Crystal record: RbScGaF7 (Immm)

RbScGaF7 was built from RbSc2F7 (Cmmm; itself a constructed crystal) by replacing 50% of the Sc by Ga in an ordered pattern, then rearranging the Ga and Sc atoms into a pattern of space group Immm.

Method
Structure relaxed by r2SCAN in the program VASP. Also run on that structure: G0W0@r2SCAN (VASP). Relaxed separately: PBEsol (VASP).

Computing times, on virtual CPUs of a shared AMD EPYC server
Method | k-points | One run
r2SCAN (VASP) | 4×4×4 | 4.4 min on 16 CPUs
PBEsol (VASP) | 4×4×4 | 2.9 min on 8 CPUs
SCAN (VASP) | 4×4×4 | 6.3 min on 12 CPUs
mBEEF (VASP) | 4×4×4 | 6.6 min on 8 CPUs
HSE06 (VASP) | 3×3×3 | 35 min on 16 CPUs
G0W0@r2SCAN (VASP) | 2×2×2 | 25 min on 16 CPUs
evGW0@r2SCAN (VASP) | 2×2×2 | 27 min on 16 CPUs
One run is the wall time to compute the 20-atom cell from scratch, at fixed geometry with those k-points, plus any analysis of its bands, orbitals and charges, which differs between methods.

A machine-learned potential finds that this structure, once disturbed, distorts and gains at least 11 meV per atom. The G0W0@r2SCAN gap is rough, as its basis and k-mesh aren't fully converged. Optical values are for the mean permittivity over polarisations, from direct transitions, broadened by 0.1 eV or more, and lack excitons, local fields and phonons. They have a k-mesh of their own (6×6×6), which can leave them a few per cent off. For G0W0@r2SCAN they come from the transitions of r2SCAN, all moved by the difference between the direct gaps, which can jump by a few tenths of an eV where that gap changes its k-point or its bands. The onset of absorption is not the band gap. In tests on known crystals, it was typically 23% too low in PBEsol and 8% too low in r2SCAN.

Properties
Method | Band gap (eV) | Formation energy (eV/atom) | Volume per atom (Å³) | Onset of strong absorption (10 per μm), in eV
r2SCAN | 6.27 | −3.480 | 13.46 | 7.37
G0W0@r2SCAN | 9.45 | n/a | n/a | 10.44
PBEsol | 5.30 | −3.208 | 13.41 | 6.66

In r2SCAN the gap is nearly direct in this ordered cell; the valence edge is mainly F p. The self-consistent evGW0@r2SCAN in the program VASP gives a band gap of 10.04 eV.

Stability
At 0 K, the machine-learned potential SevenNet-l3i5+D3(BJ) finds a vibration that is very soft or unstable.

Structure
data_RbScGaF7
_symmetry_space_group_name_H-M 'Immm'
_symmetry_Int_Tables_number 71
_cell_length_a 6.357
_cell_length_b 7.904
_cell_length_c 10.713
_cell_angle_alpha 90
_cell_angle_beta 90
_cell_angle_gamma 90
loop_
_atom_site_label
_atom_site_fract_x
_atom_site_fract_y
_atom_site_fract_z
F1 0 0 0.5
F2 0.5 0 0
F3 0 0.2392 0.3038
F4 0.3027 0 0.3548
F5 0.1855 0 0.1515
Ga1 0 0 0.3135
Sc1 0.5 0 0.193
Rb1 0 0.247 0